Relaxed structures: Pm-3m LaZn(100) on Cm B4C(010)

8 cells of LaZn(100) on 3 of B4C(010), with [012] along [100]; the film is strained by +4.9% and −1.0% in the plane and −2.6% along its normal. The learned potential PET-MAD placed the film on the substrate, for up to three pairs of terminations. DFT then relaxed up to 6 Å on each side of the interface, with the rest of the substrate held and the rest of the film rigid, and the same atoms of each slab alone.

The strained slab of Pm-3m LaZn(100) alone (32 La and 32 Zn atoms), relaxed in r2SCAN+rVV10:
64
Lattice="-4.2107 7.6664 0 -10.9132 -7.6664 0 0 0 25.6" pbc="T T F"
Zn -8.684 -4.004 6.509
Zn -5.712 -3.927 6.53
Zn -12.79 0.92 6.533
Zn -5.229 0.921 6.532
Zn -9.821 0.997 6.518
Zn -2.26 0.998 6.516
Zn -5.332 3.662 6.509
Zn -2.361 3.739 6.528
La -11.156 -1.636 7.815
La -3.594 -1.634 7.818
La -7.351 -1.369 7.814
La -4.001 6.295 7.816
La -10.927 -5.333 8.332
La -7.576 2.333 8.333
La -11.36 2.336 8.641
La -3.797 2.336 8.64
Zn -12.971 -3.115 9.943
Zn -9.185 -3.129 9.904
Zn -5.409 -3.116 9.944
Zn -13.101 0.119 9.938
Zn -9.323 0.134 9.899
Zn -5.539 0.12 9.939
Zn -1.761 0.136 9.901
Zn -5.833 4.535 9.906
La -10.931 -5.327 11.88
La -11.146 -1.494 11.88
La -7.365 -1.494 11.88
La -3.584 -1.494 11.88
La -11.361 2.339 11.88
La -7.58 2.339 11.88
La -3.799 2.339 11.88
La -4.014 6.172 11.88
Zn -12.929 -3.411 13.7
Zn -9.148 -3.411 13.7
Zn -5.367 -3.411 13.7
Zn -13.144 0.422 13.7
Zn -9.363 0.422 13.7
Zn -5.582 0.422 13.7
Zn -1.801 0.422 13.7
Zn -5.797 4.256 13.7
La -10.933 -5.328 15.449
La -11.148 -1.495 15.449
La -7.367 -1.495 15.449
La -3.586 -1.495 15.449
La -11.363 2.338 15.449
La -7.582 2.338 15.449
La -3.801 2.338 15.449
La -4.016 6.171 15.449
Zn -12.926 -3.416 17.334
Zn -9.145 -3.416 17.334
Zn -5.364 -3.416 17.334
Zn -13.141 0.418 17.334
Zn -9.36 0.417 17.334
Zn -5.579 0.417 17.334
Zn -1.798 0.417 17.334
Zn -5.794 4.251 17.334
La -10.931 -5.334 18.93
La -11.146 -1.5 18.93
La -7.365 -1.5 18.93
La -3.584 -1.5 18.93
La -11.361 2.333 18.93
La -7.58 2.333 18.93
La -3.799 2.333 18.93
La -4.014 6.166 18.93

The interface (216 B, 54 C, 32 La and 32 Zn atoms), relaxed in r2SCAN+rVV10:
334
Lattice="-4.2107 7.6664 0 -10.9132 -7.6664 0 0 0 44.8" pbc="T T F"
B -11.545 -1.964 7.143
B -6.504 -1.964 7.143
B -5.673 5.702 7.143
B -12.95 -2.794 7.151
B -7.909 -2.794 7.151
B -7.078 4.873 7.151
B -11.546 -3.498 7.678
B -6.505 -3.498 7.678
B -12.943 -1.258 7.687
B -7.902 -1.258 7.687
B -2.861 -1.258 7.687
B -5.674 4.168 7.678
B -11.825 1.477 8.205
B -6.783 1.477 8.205
B -1.742 1.477 8.205
B -11.396 -0.844 8.439
B -6.355 -0.844 8.439
B -1.313 -0.844 8.439
B -8.017 -3.903 8.454
B -10.451 -2.394 8.464
C -8.855 -2.364 8.483
B -5.41 -2.394 8.464
C -3.813 -2.364 8.483
B -7.187 3.763 8.454
B -2.145 3.763 8.454
B -4.579 5.272 8.464
C -2.983 5.303 8.483
C -8.639 -5.278 8.557
C -10.816 0.559 8.566
C -5.774 0.559 8.566
C -0.733 0.559 8.566
C -7.809 2.388 8.557
C -2.768 2.388 8.557
B -11.49 -3.657 9.4
B -6.448 -3.657 9.4
B -12.983 -1.081 9.397
B -7.942 -1.081 9.397
B -2.901 -1.081 9.397
B -5.618 4.009 9.4
B -10.872 -6.647 9.814
B -9.38 -5.758 9.821
B -10.041 1.019 9.814
B -5 1.019 9.814
B -8.55 1.908 9.821
B -3.508 1.908 9.821
B -12.995 -2.82 9.903
B -7.953 -2.82 9.903
B -11.478 -1.906 9.887
B -6.437 -1.906 9.887
B -7.123 4.847 9.903
B -5.606 5.761 9.887
B -10.876 -4.943 10.371
B -13.601 0.198 10.364
B -8.56 0.198 10.364
B -3.519 0.198 10.364
B -10.046 2.723 10.371
B -5.004 2.723 10.371
B -9.342 -4.74 11.256
C -8.658 -3.285 11.263
B -9.738 -2.349 11.307
B -4.697 -2.349 11.307
C -10.812 -1.406 11.256
C -5.771 -1.406 11.256
B -10.086 0.007 11.26
B -5.045 0.007 11.26
B -0.004 0.007 11.26
B -12.582 1.413 11.263
B -7.541 1.413 11.263
B -2.5 1.413 11.263
C -10.943 1.499 11.269
C -5.901 1.499 11.269
C -0.86 1.499 11.269
B -8.512 2.926 11.256
B -3.47 2.926 11.256
C -7.828 4.381 11.263
C -2.786 4.381 11.263
B -3.867 5.317 11.307
C -4.94 6.26 11.256
B -10.883 -4.933 12.161
B -13.594 0.189 12.169
B -8.553 0.189 12.169
B -3.511 0.189 12.169
B -10.053 2.734 12.161
B -5.011 2.734 12.161
B -12.98 -2.817 12.62
B -7.939 -2.817 12.62
B -11.483 -1.911 12.633
B -6.441 -1.911 12.633
B -7.108 4.849 12.62
B -5.611 5.756 12.633
B -10.874 -6.65 12.697
B -9.377 -5.744 12.683
B -10.044 1.016 12.697
B -5.003 1.016 12.697
B -8.547 1.923 12.683
B -3.506 1.923 12.683
B -11.489 -3.645 13.147
B -6.447 -3.645 13.147
B -5.617 4.022 13.147
B -12.989 -1.1 13.156
B -7.947 -1.1 13.156
B -2.906 -1.1 13.156
C -8.718 -5.231 14.056
B -7.978 -3.835 14.056
B -10.486 -2.415 14.056
B -5.445 -2.415 14.056
C -8.833 -2.328 14.056
C -3.792 -2.328 14.056
B -11.45 -0.895 14.056
B -6.409 -0.895 14.056
B -1.368 -0.895 14.056
C -10.776 0.557 14.056
C -5.735 0.557 14.056
C -0.693 0.557 14.056
B -11.865 1.486 14.056
B -6.824 1.486 14.056
B -1.782 1.486 14.056
C -7.887 2.435 14.056
C -2.846 2.435 14.056
B -7.147 3.832 14.056
B -2.106 3.832 14.056
B -4.614 5.252 14.056
C -2.962 5.339 14.056
B -11.489 -3.645 14.965
B -6.447 -3.645 14.965
B -12.989 -1.1 14.956
B -7.947 -1.1 14.956
B -2.906 -1.1 14.956
B -5.617 4.022 14.965
B -10.874 -6.65 15.415
B -9.377 -5.744 15.429
B -10.044 1.016 15.415
B -5.003 1.016 15.415
B -8.547 1.923 15.429
B -3.506 1.923 15.429
B -12.98 -2.817 15.492
B -7.939 -2.817 15.492
B -11.483 -1.911 15.479
B -6.441 -1.911 15.479
B -7.108 4.849 15.492
B -5.611 5.756 15.479
B -13.594 0.189 15.943
B -8.553 0.189 15.943
B -3.511 0.189 15.943
B -10.883 -4.933 15.952
B -10.053 2.734 15.952
B -5.011 2.734 15.952
B -9.345 -4.728 16.852
C -8.671 -3.277 16.852
B -9.759 -2.347 16.852
B -4.718 -2.347 16.852
C -10.823 -1.398 16.852
C -5.782 -1.398 16.852
B -10.083 -0.002 16.852
B -5.042 -0.002 16.852
B -12.591 1.418 16.852
B -7.55 1.418 16.852
B -2.509 1.418 16.852
C -10.939 1.506 16.852
C -5.897 1.506 16.852
C -0.856 1.506 16.852
B -8.514 2.938 16.852
B -3.473 2.938 16.852
C -7.84 4.39 16.852
C -2.799 4.39 16.852
B -3.888 5.319 16.852
C -4.951 6.268 16.852
B -4.211 7.665 16.852
B -10.883 -4.933 17.752
B -13.594 0.189 17.761
B -8.553 0.189 17.761
B -3.511 0.189 17.761
B -10.053 2.734 17.752
B -5.011 2.734 17.752
B -12.98 -2.817 18.211
B -7.939 -2.817 18.211
B -11.483 -1.911 18.225
B -6.441 -1.911 18.225
B -7.108 4.849 18.211
B -5.611 5.756 18.225
B -10.874 -6.65 18.288
B -9.377 -5.744 18.274
B -10.044 1.016 18.288
B -5.003 1.016 18.288
B -8.547 1.923 18.274
B -3.506 1.923 18.274
B -11.489 -3.645 18.739
B -6.447 -3.645 18.739
B -12.989 -1.1 18.747
B -7.947 -1.1 18.747
B -2.906 -1.1 18.747
B -5.617 4.022 18.739
C -8.719 -5.233 19.649
B -5.444 -2.404 19.647
C -8.836 -2.333 19.648
C -3.796 -2.316 19.622
C -10.781 0.547 19.631
B -11.869 1.48 19.628
B -6.813 1.476 19.635
B -1.784 1.484 19.641
C -7.871 2.43 19.63
B -7.148 3.834 19.635
B -2.104 3.83 19.647
C -2.96 5.339 19.635
B -7.98 -3.828 19.655
B -10.483 -2.417 19.658
B -11.45 -0.908 19.658
B -6.413 -0.903 19.663
B -1.367 -0.899 19.664
C -5.727 0.545 19.656
C -0.69 0.559 19.654
C -2.855 2.427 19.652
B -4.612 5.249 19.658
B -6.439 -3.634 20.536
B -12.987 -1.114 20.544
B -2.907 -1.101 20.542
B -5.634 4.026 20.55
B -11.485 -3.639 20.556
B -7.958 -1.124 20.557
B -10.88 -6.669 21.023
B -9.377 -5.749 21.017
B -10.041 0.996 20.969
B -5.016 0.985 21.028
B -8.524 1.893 20.989
B -3.517 1.904 21.02
B -12.984 -2.815 21.075
B -7.937 -2.832 21.118
B -11.475 -1.916 21.115
B -6.453 -1.909 21.111
B -7.145 4.869 21.051
B -5.622 5.746 21.11
B -13.596 0.167 21.529
B -8.558 0.172 21.535
B -10.038 2.728 21.465
B -5.051 2.737 21.549
B -10.889 -4.925 21.554
B -3.513 0.155 21.565
C -7.978 4.412 22.28
C -2.858 4.372 22.323
C -8.661 -3.299 22.442
B -10.106 -0.017 22.435
B -12.582 1.408 22.407
B -7.535 1.412 22.438
B -2.504 1.409 22.426
C -10.926 1.518 22.354
C -5.892 1.482 22.425
C -0.856 1.49 22.416
B -8.458 2.945 22.39
B -3.498 2.947 22.415
B -9.328 -4.715 22.454
C -10.806 -1.431 22.485
C -5.883 -1.39 22.533
B -5.042 -0.057 22.5
C -4.965 6.236 22.5
B -4.229 7.602 22.501
B -4.89 -2.407 22.55
B -3.891 5.312 22.597
B -9.708 -2.349 22.681
B -9.956 2.719 23.188
B -10.837 -4.981 23.329
B -13.544 0.171 23.302
B -8.637 0.266 23.349
B -5.019 2.716 23.336
B -3.481 0.217 23.392
B -10.071 1.176 23.803
B -8.505 1.946 23.849
B -3.46 1.909 23.837
B -10.96 -6.574 23.854
B -9.347 -5.872 23.863
B -4.973 1.084 23.866
La -6.676 5.048 24.17
La -12.945 -3.68 24.519
La -7.495 -4.1 24.642
La -6.736 -0.623 24.855
La -11.028 -0.769 24.975
Zn -5.678 2.396 25.497
La -14.704 -0.732 25.556
La -10.478 -4.837 26.043
Zn -8.343 2.494 25.957
La -3.171 0.61 26.11
Zn -4.54 -2.721 26.851
Zn -4.859 4.346 26.926
Zn -8.422 -2.604 27.176
Zn -12.498 0.917 27.424
Zn -11.949 -2.559 27.451
Zn -0.734 0.937 28.043
La -6.782 2.837 28.745
La -10.517 3.093 28.653
La -2.587 -1.308 28.923
La -6.357 -0.978 28.917
La -10.054 -0.689 28.896
La -2.881 2.905 28.982
La -13.919 -1.133 29.093
La -9.805 -4.641 29.215
Zn -11.945 -2.863 30.787
Zn -8.164 -2.863 30.787
Zn -4.383 -2.863 30.787
Zn -12.16 0.97 30.787
Zn -8.379 0.97 30.787
Zn -4.598 0.97 30.787
Zn -0.817 0.97 30.787
Zn -4.813 4.803 30.787
La -9.947 -4.78 32.607
La -13.943 -0.946 32.607
La -10.162 -0.946 32.607
La -6.381 -0.946 32.607
La -2.6 -0.946 32.607
La -10.377 2.887 32.607
La -6.596 2.887 32.607
La -2.815 2.887 32.607
Zn -11.938 -2.863 34.423
Zn -8.157 -2.863 34.423
Zn -4.376 -2.863 34.423
Zn -12.153 0.97 34.423
Zn -8.372 0.97 34.423
Zn -4.591 0.97 34.423
Zn -0.81 0.97 34.423
Zn -4.806 4.803 34.423
La -9.944 -4.786 36.241
La -13.939 -0.953 36.241
La -10.158 -0.953 36.241
La -6.377 -0.953 36.241
La -2.596 -0.953 36.241
La -10.373 2.88 36.241
La -6.592 2.881 36.241
La -2.811 2.88 36.241
Zn -11.938 -2.868 37.837
Zn -8.158 -2.868 37.837
Zn -4.377 -2.868 37.837
Zn -12.153 0.965 37.837
Zn -8.372 0.965 37.837
Zn -4.591 0.965 37.837
Zn -0.81 0.965 37.837
Zn -4.806 4.798 37.837

The strained slab of Pm-3m LaZn(100) alone (32 La and 32 Zn atoms), relaxed in r2SCAN+rVV10:
64
Lattice="-4.2107 7.6664 0 -10.9132 -7.6664 0 0 0 25.6" pbc="T T F"
La -10.135 -4.488 6.617
La -14.131 -0.659 6.618
La -10.35 -0.655 6.619
La -6.566 -0.659 6.614
La -2.787 -0.653 6.622
La -10.564 3.175 6.618
La -6.784 3.18 6.612
La -3.001 3.176 6.619
Zn -12.133 -2.572 8.197
Zn -8.351 -2.572 8.195
Zn -4.57 -2.575 8.195
Zn -12.351 1.26 8.196
Zn -8.561 1.259 8.193
Zn -4.792 1.264 8.195
Zn -1.001 1.261 8.198
Zn -5.001 5.091 8.197
La -10.134 -4.488 10.028
La -14.132 -0.657 10.028
La -10.35 -0.654 10.025
La -6.569 -0.657 10.029
La -2.791 -0.654 10.025
La -10.564 3.176 10.025
La -6.785 3.178 10.03
La -3.003 3.176 10.026
Zn -12.135 -2.571 11.873
Zn -8.354 -2.571 11.873
Zn -4.573 -2.571 11.873
Zn -12.349 1.262 11.873
Zn -8.568 1.262 11.873
Zn -4.787 1.262 11.873
Zn -1.007 1.262 11.873
Zn -5.002 5.095 11.873
La -10.137 -4.488 13.693
La -14.133 -0.655 13.693
La -10.351 -0.655 13.693
La -6.571 -0.655 13.693
La -2.79 -0.655 13.693
La -10.566 3.178 13.693
La -6.785 3.178 13.693
La -3.004 3.178 13.693
Zn -12.128 -2.572 15.51
Zn -8.347 -2.572 15.51
Zn -4.566 -2.571 15.51
Zn -12.343 1.262 15.51
Zn -8.562 1.262 15.51
Zn -4.781 1.262 15.51
Zn -1 1.262 15.51
Zn -4.996 5.095 15.51
La -10.133 -4.494 17.328
La -14.129 -0.661 17.328
La -10.348 -0.661 17.328
La -6.567 -0.661 17.328
La -2.786 -0.661 17.328
La -10.563 3.172 17.328
La -6.782 3.172 17.328
La -3.001 3.172 17.328
Zn -12.128 -2.576 18.924
Zn -8.347 -2.576 18.924
Zn -4.566 -2.576 18.924
Zn -12.343 1.257 18.924
Zn -8.562 1.257 18.924
Zn -4.781 1.257 18.924
Zn -1 1.257 18.924
Zn -4.996 5.09 18.924

The interface (216 B, 54 C, 32 La and 32 Zn atoms), relaxed in r2SCAN+rVV10:
334
Lattice="-4.2107 7.6664 0 -10.9132 -7.6664 0 0 0 44.8" pbc="T T F"
B -13.189 0.155 7.037
B -8.148 0.155 7.037
B -3.107 0.155 7.037
B -9.268 -6 7.285
B -8.437 1.666 7.285
B -3.396 1.666 7.285
B -10.441 -7.148 7.666
B -9.61 0.518 7.666
B -4.569 0.518 7.666
B -13.008 -1.323 7.779
B -7.966 -1.323 7.779
B -2.925 -1.323 7.779
B -12.078 1.213 8.13
B -7.037 1.213 8.13
B -1.996 1.213 8.13
C -8.681 -5.173 8.431
C -7.85 2.494 8.431
C -2.809 2.494 8.431
C -10.808 0.466 8.522
C -5.767 0.466 8.522
C -0.726 0.466 8.522
B -8.012 -3.769 8.586
C -8.864 -2.376 8.583
C -3.822 -2.376 8.583
B -11.478 -1.01 8.575
B -6.437 -1.01 8.575
B -7.182 3.897 8.586
B -2.14 3.897 8.586
C -2.992 5.29 8.583
B -5.606 6.657 8.575
B -10.519 -2.452 8.695
B -5.477 -2.452 8.695
B -4.647 5.214 8.695
B -11.523 -3.641 9.46
B -6.482 -3.641 9.46
B -12.99 -1.131 9.531
B -7.948 -1.131 9.531
B -2.907 -1.131 9.531
B -5.651 4.025 9.46
B -10.9 -6.654 9.88
B -9.35 -5.713 9.87
B -10.07 1.012 9.88
B -5.028 1.012 9.88
B -8.519 1.953 9.87
B -3.478 1.953 9.87
B -12.992 -2.816 10.039
B -7.951 -2.816 10.039
B -11.523 -1.926 10.047
B -6.482 -1.926 10.047
B -7.12 4.85 10.039
B -5.651 5.741 10.047
B -10.898 -4.936 10.401
B -13.591 0.205 10.417
B -8.549 0.205 10.417
B -3.508 0.205 10.417
B -10.067 2.73 10.401
B -5.026 2.73 10.401
B -10.919 -7.652 11.327
B -9.344 -4.74 11.323
B -10.089 0.014 11.327
B -5.047 0.014 11.327
B -12.58 1.423 11.307
B -7.539 1.423 11.307
B -2.498 1.423 11.307
C -10.943 1.492 11.307
C -5.902 1.492 11.307
C -0.86 1.492 11.307
B -8.513 2.927 11.323
B -3.472 2.927 11.323
C -8.681 -3.299 11.365
B -9.756 -2.356 11.367
B -4.714 -2.356 11.367
C -10.805 -1.384 11.356
C -5.764 -1.384 11.356
C -7.85 4.367 11.365
C -2.809 4.367 11.365
B -3.884 5.31 11.367
C -4.933 6.282 11.356
B -10.883 -4.933 12.225
B -13.594 0.189 12.234
B -8.553 0.189 12.234
B -3.511 0.189 12.234
B -10.053 2.734 12.225
B -5.011 2.734 12.225
B -9.377 -5.744 12.748
B -12.98 -2.817 12.684
B -7.939 -2.817 12.684
B -11.483 -1.911 12.698
B -6.441 -1.911 12.698
B -8.547 1.923 12.748
B -3.506 1.923 12.748
B -7.108 4.849 12.684
B -5.611 5.756 12.698
B -10.874 -6.65 12.761
B -10.044 1.016 12.761
B -5.003 1.016 12.761
B -11.489 -3.645 13.212
B -6.447 -3.645 13.212
B -12.989 -1.1 13.221
B -7.947 -1.1 13.221
B -2.906 -1.1 13.221
B -5.617 4.022 13.212
C -8.718 -5.231 14.121
B -7.978 -3.835 14.121
B -10.486 -2.415 14.121
B -5.445 -2.415 14.121
C -8.833 -2.328 14.121
C -3.792 -2.328 14.121
B -11.45 -0.895 14.121
B -6.409 -0.895 14.121
B -1.368 -0.895 14.121
C -10.776 0.557 14.121
C -5.735 0.557 14.121
C -0.693 0.557 14.121
B -11.865 1.486 14.121
B -6.824 1.486 14.121
B -1.782 1.486 14.121
C -7.887 2.435 14.121
C -2.846 2.435 14.121
B -7.147 3.832 14.121
B -2.106 3.832 14.121
B -4.614 5.252 14.121
C -2.962 5.339 14.121
B -11.489 -3.645 15.03
B -6.447 -3.645 15.03
B -12.989 -1.1 15.021
B -7.947 -1.1 15.021
B -2.906 -1.1 15.021
B -5.617 4.022 15.03
B -10.874 -6.65 15.48
B -9.377 -5.744 15.494
B -11.483 -1.911 15.543
B -6.441 -1.911 15.543
B -10.044 1.016 15.48
B -5.003 1.016 15.48
B -8.547 1.923 15.494
B -3.506 1.923 15.494
B -5.611 5.756 15.543
B -12.98 -2.817 15.557
B -7.939 -2.817 15.557
B -7.108 4.849 15.557
B -10.883 -4.933 16.016
B -13.594 0.189 16.008
B -8.553 0.189 16.008
B -3.511 0.189 16.008
B -10.053 2.734 16.016
B -5.011 2.734 16.016
B -9.345 -4.728 16.917
C -8.671 -3.277 16.917
B -9.759 -2.347 16.917
B -4.718 -2.347 16.917
C -10.823 -1.398 16.917
C -5.782 -1.398 16.917
B -10.083 -0.002 16.917
B -5.042 -0.002 16.917
B -12.591 1.418 16.917
B -7.55 1.418 16.917
B -2.509 1.418 16.917
C -10.939 1.506 16.917
C -5.897 1.506 16.917
C -0.856 1.506 16.917
B -8.514 2.938 16.917
B -3.473 2.938 16.917
C -7.84 4.39 16.917
C -2.799 4.39 16.917
B -3.888 5.319 16.917
C -4.951 6.268 16.917
B -4.211 7.665 16.917
B -10.883 -4.933 17.817
B -13.594 0.189 17.825
B -8.553 0.189 17.825
B -3.511 0.189 17.825
B -10.053 2.734 17.817
B -5.011 2.734 17.817
B -9.377 -5.744 18.339
B -12.98 -2.817 18.276
B -7.939 -2.817 18.276
B -11.483 -1.911 18.29
B -6.441 -1.911 18.29
B -8.547 1.923 18.339
B -3.506 1.923 18.339
B -7.108 4.849 18.276
B -5.611 5.756 18.29
B -10.874 -6.65 18.353
B -10.044 1.016 18.353
B -5.003 1.016 18.353
B -11.489 -3.645 18.804
B -6.447 -3.645 18.804
B -12.989 -1.1 18.812
B -7.947 -1.1 18.812
B -2.906 -1.1 18.812
B -5.617 4.022 18.804
C -5.763 0.526 19.643
C -8.736 -5.225 19.745
B -13.02 -3.82 19.7
B -7.979 -3.834 19.741
B -10.486 -2.408 19.733
B -5.437 -2.419 19.72
C -8.829 -2.339 19.738
C -3.79 -2.332 19.728
B -11.463 -0.894 19.726
B -6.414 -0.916 19.707
B -1.359 -0.897 19.729
C -10.799 0.551 19.681
C -0.688 0.553 19.712
B -11.894 1.478 19.737
B -6.846 1.467 19.683
B -1.768 1.491 19.718
C -7.867 2.454 19.655
C -2.82 2.45 19.672
B -7.147 3.845 19.716
B -4.609 5.258 19.719
C -2.967 5.35 19.71
B -6.422 -3.651 20.629
B -11.509 -3.621 20.616
B -7.945 -1.132 20.639
B -2.904 -1.126 20.628
B -5.617 4.025 20.618
B -13.01 -1.072 20.657
B -4.973 0.993 20.915
B -10.024 0.992 20.995
B -8.532 1.871 20.969
B -3.493 1.878 20.99
B -10.878 -6.618 21.067
B -9.404 -5.715 21.137
B -13.031 -2.807 21.127
B -7.909 -2.833 21.22
B -11.487 -1.893 21.172
B -6.389 -1.913 21.153
B -7.126 4.84 21.189
B -5.593 5.758 21.173
B -3.535 0.183 21.52
B -9.995 2.686 21.523
B -5.01 2.665 21.477
B -10.92 -4.891 21.602
B -8.583 0.158 21.577
B -13.66 0.227 21.653
B -5.088 -0.008 22.287
B -7.502 1.348 22.254
C -5.909 1.407 22.316
B -2.564 1.376 22.414
C -10.948 1.493 22.448
B -8.407 2.77 22.436
B -3.534 2.814 22.416
C -2.892 4.29 22.433
C -5.683 -1.412 22.546
B -10.14 0.084 22.481
B -0.067 0.101 22.549
B -12.613 1.494 22.535
C -0.935 1.478 22.547
B -9.692 -2.318 22.577
C -10.795 -1.367 22.629
C -7.792 4.285 22.582
C -4.958 6.312 22.63
B -9.422 -4.738 22.652
C -8.622 -3.28 22.674
B -4.049 5.166 22.728
B -4.998 -2.784 23.003
B -5.065 2.475 23.217
B -9.88 2.598 23.248
B -11.18 -4.765 23.286
B -12.662 -3.316 23.463
B -6.606 4.183 23.589
B -11.661 -2.03 23.84
B -6.354 -1.953 23.815
B -5.385 5.315 23.925
B -6.074 -3.649 24.009
B -7.664 -3.082 24.022
La -3.362 -1.018 24.112
B -5.334 3.647 24.424
B -11.601 -3.683 24.602
La -7.284 1.662 24.802
La -2.914 2.286 25.111
La -10.058 -5.902 25.267
La -13.951 -1.811 25.264
La -9.684 -1.739 25.344
La -11.185 1.797 25.266
La -6.583 -2.156 26.313
Zn -5.628 4.118 26.535
Zn -11.713 -3.81 26.911
Zn -1.366 -0.218 26.873
Zn -4.584 0.117 27.068
Zn -8.764 3.315 27.188
Zn -8.794 0.349 27.424
Zn -12.29 -0.202 27.471
Zn -8.764 -3.941 27.554
La -3.496 5.498 28.838
La -3.039 -1.962 28.901
La -6.583 1.9 28.886
La -2.897 2.034 28.858
La -10.293 -6.142 28.953
La -10.72 1.98 29.139
La -10.524 -1.984 29.168
La -6.869 -1.844 29.245
Zn -12.28 -3.875 30.884
Zn -8.499 -3.875 30.884
Zn -12.495 -0.042 30.884
Zn -8.714 -0.042 30.884
Zn -4.933 -0.042 30.884
Zn -1.152 -0.042 30.884
Zn -8.929 3.791 30.884
Zn -5.148 3.791 30.884
La -10.282 -5.792 32.704
La -10.497 -1.959 32.704
La -6.716 -1.959 32.704
La -2.935 -1.959 32.704
La -10.712 1.875 32.704
La -6.931 1.875 32.704
La -3.15 1.875 32.704
La -3.365 5.708 32.704
Zn -12.274 -3.875 34.52
Zn -8.492 -3.875 34.52
Zn -12.488 -0.042 34.52
Zn -8.707 -0.042 34.52
Zn -4.926 -0.042 34.52
Zn -1.145 -0.042 34.52
Zn -8.922 3.791 34.52
Zn -5.141 3.791 34.52
La -10.279 -5.798 36.338
La -10.493 -1.965 36.338
La -6.712 -1.965 36.338
La -2.931 -1.965 36.338
La -10.708 1.868 36.338
La -6.927 1.868 36.338
La -3.146 1.868 36.338
La -3.361 5.701 36.338
Zn -12.274 -3.88 37.934
Zn -8.493 -3.88 37.934
Zn -12.488 -0.047 37.934
Zn -8.707 -0.047 37.934
Zn -4.926 -0.047 37.934
Zn -1.145 -0.047 37.934
Zn -8.922 3.786 37.934
Zn -5.141 3.786 37.934
